Relaxed structures: P63/mmc Nb2AlC(0001) on Cc Ga2S3(010)

15 cells of Nb2AlC(0001) on 2 of Ga2S3(010), with [1-210] along [101]; the film is strained by +4.7% and +2.5% in the plane and −3.3% along its normal. The learned potential PET-MAD placed the film on the substrate, for up to three pairs of terminations. DFT then relaxed up to 6 Å on each side of the interface, with the rest of the substrate held and the rest of the film rigid, and the same atoms of each slab alone.

The interface (30 Al, 30 C, 48 Ga, 60 Nb and 72 S atoms), relaxed in r2SCAN+rVV10:
240
Lattice="1.291 9.5144 0 -14.0542 0 0 0 0 46.08" pbc="T T F"
S -13.162 5.443 6.553
S -6.135 5.443 6.553
Ga -12.115 6.644 8.015
Ga -5.088 6.644 8.015
S -8.558 3.369 8.502
S -1.53 3.369 8.502
S -10.029 6.878 8.484
S -3.002 6.878 8.484
Ga -6.584 4.49 8.586
Ga 0.443 4.49 8.586
Ga -10.118 4.858 9.493
Ga -3.091 4.858 9.493
S -6.899 6.651 9.529
S 0.128 6.651 9.529
S -10.065 0.266 9.645
S -3.038 0.266 9.645
S -11.901 3.525 9.645
S -4.874 3.525 9.645
Ga -8.579 1.755 10.113
Ga -1.552 1.755 10.113
S -7.056 1.923 11.637
S -0.028 1.923 11.637
S -9.266 5.054 11.697
S -2.239 5.054 11.697
Ga -7.308 6.312 11.731
Ga -0.281 6.312 11.731
S -11.25 8.154 11.717
S -4.223 8.154 11.717
Ga -9.323 9.457 11.786
Ga -2.296 9.457 11.786
S -10.812 1.899 12.831
S -3.785 1.899 12.831
S -12.795 4.983 12.822
S -5.768 4.983 12.822
Ga -5.783 9.513 12.751
Ga 1.244 9.513 12.751
Ga -10.844 6.234 12.925
Ga -3.817 6.234 12.925
S -7.689 8.223 12.938
S -0.662 8.223 12.938
Ga -11.514 1.505 14.875
Ga -4.487 1.505 14.875
S -8.295 3.448 14.905
S -1.267 3.448 14.905
S -10.145 6.711 14.949
S -3.118 6.711 14.949
S -13.452 0.248 14.962
S -6.425 0.248 14.962
Ga -6.381 4.758 15.065
Ga 0.646 4.758 15.065
Ga -9.895 4.758 15.932
Ga -2.868 4.758 15.932
S -9.938 0.248 16.035
S -2.911 0.248 16.035
S -6.632 6.711 16.048
S 0.396 6.711 16.048
Ga -8.001 1.505 16.123
Ga -0.974 1.505 16.123
S -11.808 3.448 16.092
S -4.781 3.448 16.092
Ga -7.355 6.263 18.076
Ga -0.328 6.263 18.076
S -11.163 8.205 18.107
S -4.135 8.205 18.107
S -7.277 1.954 18.151
S -0.25 1.954 18.151
S -9.293 5.005 18.163
S -2.266 5.005 18.163
Ga -10.54 0.001 18.266
Ga -3.513 0.001 18.266
Ga -7.027 0.001 19.134
Ga 0 0.001 19.134
S -10.791 1.954 19.249
S -3.764 1.954 19.249
S -12.806 5.005 19.237
S -5.779 5.005 19.237
Ga -10.869 6.263 19.324
Ga -3.842 6.263 19.324
S -7.649 8.205 19.294
S -0.622 8.205 19.294
Ga -4.565 1.453 21.201
S -1.254 3.442 21.22
S -6.441 0.174 21.294
Ga -11.409 1.388 21.269
S -13.463 0.204 21.36
S -10.083 6.617 21.371
S -3.14 6.642 21.387
Ga -13.367 4.706 21.495
S -8.224 3.451 21.589
Ga -6.344 4.832 21.593
S -9.838 0.027 22.213
Ga -1.128 1.437 22.331
S -3.052 0.194 22.381
Ga -2.83 4.677 22.369
S -11.81 3.311 22.539
S -4.765 3.384 22.46
Ga -9.953 4.691 22.46
Ga -8.012 1.367 22.634
S 0.589 6.505 22.807
S -6.39 6.628 22.991
S -6.379 0.936 24.281
Ga -11.318 0.013 24.366
S -0.305 1.631 24.405
Ga -3.928 0.827 24.561
S -2.484 4.984 24.586
S -9.715 5.416 24.71
Ga -0.138 5.526 24.662
S -9.494 1.825 24.774
Ga -7.569 6.231 24.826
Ga -0.969 3.556 25.907
Ga -1.812 0.904 25.994
Ga -7.546 1.461 26.132
Ga -9.489 3.575 26.176
S -7.964 8.066 26.387
S -6.574 4.79 26.504
S -12.444 2.083 26.612
S -4.095 2.782 26.582
S -0.602 7.01 26.555
S -11.642 8.309 26.587
S -3.357 8.899 26.58
Nb -13.639 0.601 28.227
Nb -2.225 2.547 28.215
Nb -7.714 3.211 28.249
Nb -13.253 3.787 28.235
Nb -9.81 8.211 28.242
Nb -1.389 8.807 28.194
Nb -5.14 1.234 28.253
Nb -10.72 1.92 28.311
Nb -4.765 4.431 28.269
Nb -1.773 5.713 28.322
Nb -7.34 6.385 28.278
Nb -12.827 6.949 28.282
Nb -4.345 7.575 28.349
Nb -6.92 9.425 28.329
Nb -10.318 5.075 28.358
C -11.847 0.398 29.42
C -3.332 1.031 29.404
C -8.817 1.669 29.449
C -0.34 2.34 29.396
C -5.874 2.966 29.422
C -8.46 4.874 29.445
C 0.511 8.618 29.403
C -5.052 9.268 29.45
C -11.424 3.575 29.453
C -2.921 4.199 29.465
C 0.016 5.484 29.455
C -5.52 6.113 29.485
C -10.973 6.795 29.468
C -2.511 7.378 29.454
C -8.03 8.017 29.559
Nb -10.032 0.21 30.645
Nb -1.503 0.82 30.564
Nb -7 1.478 30.617
Nb -12.576 2.099 30.63
Nb -4.049 2.727 30.632
Nb -9.572 3.368 30.645
Nb -1.077 3.98 30.63
Nb -6.619 4.63 30.646
Nb -12.16 5.283 30.62
Nb -3.635 5.88 30.641
Nb -0.653 7.194 30.631
Nb -11.71 8.456 30.625
Nb -3.186 9.078 30.638
Nb -9.163 6.548 30.659
Nb -6.183 7.799 30.68
Al -8.176 0.005 32.835
Al -13.712 0.639 32.835
Al -5.193 1.273 32.835
Al -10.729 1.907 32.835
Al -2.21 2.542 32.835
Al -7.746 3.176 32.835
Al -13.281 3.81 32.835
Al -4.763 4.445 32.835
Al -10.298 5.079 32.835
Al -1.78 5.713 32.835
Al -7.316 6.347 32.835
Al -12.851 6.982 32.835
Al -4.332 7.616 32.835
Al -9.868 8.25 32.835
Al -1.349 8.885 32.835
Nb -10.022 0.207 35.002
Nb -1.503 0.841 35.002
Nb -7.039 1.475 35.002
Nb -12.574 2.11 35.002
Nb -4.056 2.744 35.002
Nb -9.591 3.378 35.002
Nb -1.073 4.013 35.002
Nb -6.609 4.647 35.002
Nb -12.144 5.281 35.002
Nb -3.626 5.915 35.002
Nb -9.161 6.55 35.002
Nb -0.642 7.184 35.002
Nb -6.178 7.818 35.002
Nb -11.714 8.453 35.002
Nb -3.195 9.087 35.002
C -11.866 0.417 36.194
C -3.347 1.051 36.194
C -8.883 1.686 36.194
C -0.364 2.32 36.194
C -5.9 2.954 36.194
C -11.436 3.588 36.194
C -2.917 4.223 36.194
C -8.453 4.857 36.194
C 0.066 5.491 36.194
C -5.47 6.126 36.194
C -11.005 6.76 36.194
C -2.487 7.394 36.194
C -8.022 8.029 36.194
C 0.496 8.663 36.194
C -5.039 9.297 36.194
Nb -13.711 0.623 37.391
Nb -5.192 1.258 37.391
Nb -10.728 1.892 37.391
Nb -2.209 2.526 37.391
Nb -7.745 3.16 37.391
Nb -13.28 3.795 37.391
Nb -4.762 4.429 37.391
Nb -10.297 5.063 37.391
Nb -1.779 5.698 37.391
Nb -7.314 6.332 37.391
Nb -12.85 6.966 37.391
Nb -4.332 7.601 37.391
Nb -9.867 8.235 37.391
Nb -1.349 8.869 37.391
Nb -6.884 9.503 37.391
Al -10.005 0.194 39.544
Al -1.487 0.828 39.544
Al -7.023 1.463 39.544
Al -12.558 2.097 39.544
Al -4.04 2.731 39.544
Al -9.575 3.366 39.544
Al -1.056 4 39.544
Al -6.592 4.634 39.544
Al -12.128 5.269 39.544
Al -3.609 5.903 39.544
Al -9.145 6.537 39.544
Al -0.626 7.171 39.544
Al -6.162 7.806 39.544
Al -11.697 8.44 39.544
Al -3.179 9.074 39.544

The strained slab of P63/mmc Nb2AlC(0001) alone (30 Al, 30 C and 60 Nb atoms), relaxed in r2SCAN+rVV10:
120
Lattice="1.291 9.5144 0 -14.0542 0 0 0 0 25.6" pbc="T T F"
Nb -13.672 0.555 7.16
Nb -5.153 1.19 7.16
Nb -10.689 1.824 7.16
Nb -2.17 2.458 7.16
Nb -7.706 3.093 7.16
Nb -13.241 3.727 7.16
Nb -4.723 4.361 7.16
Nb -10.258 4.995 7.16
Nb -1.74 5.63 7.16
Nb -7.275 6.264 7.16
Nb -12.811 6.898 7.16
Nb -4.293 7.533 7.16
Nb -9.828 8.167 7.16
Nb -1.31 8.801 7.16
Nb -6.845 9.435 7.16
C -11.826 0.351 8.255
C -3.307 0.985 8.255
C -8.843 1.619 8.255
C -0.324 2.253 8.255
C -5.86 2.888 8.255
C -11.395 3.522 8.255
C -2.877 4.156 8.255
C -8.412 4.791 8.255
C 0.106 5.425 8.255
C -5.429 6.059 8.255
C -10.965 6.694 8.255
C -2.446 7.328 8.255
C -7.982 7.962 8.255
C 0.537 8.596 8.255
C -4.999 9.231 8.255
Nb -9.981 0.144 9.479
Nb -1.462 0.778 9.479
Nb -6.998 1.412 9.479
Nb -12.534 2.046 9.479
Nb -4.015 2.681 9.479
Nb -9.55 3.315 9.479
Nb -1.032 3.949 9.479
Nb -6.567 4.584 9.479
Nb -12.103 5.218 9.479
Nb -3.585 5.852 9.479
Nb -9.12 6.487 9.479
Nb -0.602 7.121 9.479
Nb -6.137 7.755 9.479
Nb -11.673 8.389 9.479
Nb -3.154 9.024 9.479
Al -13.674 0.58 11.688
Al -5.155 1.214 11.688
Al -10.69 1.849 11.688
Al -2.172 2.483 11.688
Al -7.707 3.117 11.688
Al -13.243 3.752 11.688
Al -4.724 4.386 11.688
Al -10.26 5.02 11.688
Al -1.742 5.654 11.688
Al -7.277 6.289 11.688
Al -12.813 6.923 11.688
Al -4.294 7.557 11.688
Al -9.83 8.192 11.688
Al -1.311 8.826 11.688
Al -6.847 9.46 11.688
Nb -9.983 0.148 13.856
Nb -1.465 0.782 13.856
Nb -7 1.417 13.856
Nb -12.536 2.051 13.856
Nb -4.018 2.685 13.856
Nb -9.553 3.32 13.856
Nb -1.034 3.954 13.856
Nb -6.57 4.588 13.856
Nb -12.106 5.223 13.856
Nb -3.587 5.857 13.856
Nb -9.123 6.491 13.856
Nb -0.604 7.125 13.856
Nb -6.14 7.76 13.856
Nb -11.675 8.394 13.856
Nb -3.157 9.028 13.856
C -11.828 0.358 15.048
C -3.309 0.993 15.048
C -8.845 1.627 15.048
C -0.326 2.261 15.048
C -5.862 2.896 15.048
C -11.397 3.53 15.048
C -2.879 4.164 15.048
C -8.414 4.798 15.048
C 0.104 5.433 15.048
C -5.431 6.067 15.048
C -10.967 6.701 15.048
C -2.448 7.336 15.048
C -7.984 7.97 15.048
C 0.535 8.604 15.048
C -5.001 9.238 15.048
Nb -13.672 0.565 16.244
Nb -5.154 1.199 16.244
Nb -10.69 1.833 16.244
Nb -2.171 2.467 16.244
Nb -7.706 3.102 16.244
Nb -13.242 3.736 16.244
Nb -4.723 4.37 16.244
Nb -10.259 5.005 16.244
Nb -1.74 5.639 16.244
Nb -7.276 6.273 16.244
Nb -12.812 6.907 16.244
Nb -4.293 7.542 16.244
Nb -9.829 8.176 16.244
Nb -1.31 8.81 16.244
Nb -6.846 9.445 16.244
Al -9.967 0.135 18.398
Al -1.448 0.77 18.398
Al -6.984 1.404 18.398
Al -12.52 2.038 18.398
Al -4.001 2.673 18.398
Al -9.537 3.307 18.398
Al -1.018 3.941 18.398
Al -6.554 4.575 18.398
Al -12.089 5.21 18.398
Al -3.571 5.844 18.398
Al -9.107 6.478 18.398
Al -0.588 7.113 18.398
Al -6.123 7.747 18.398
Al -11.659 8.381 18.398
Al -3.14 9.015 18.398
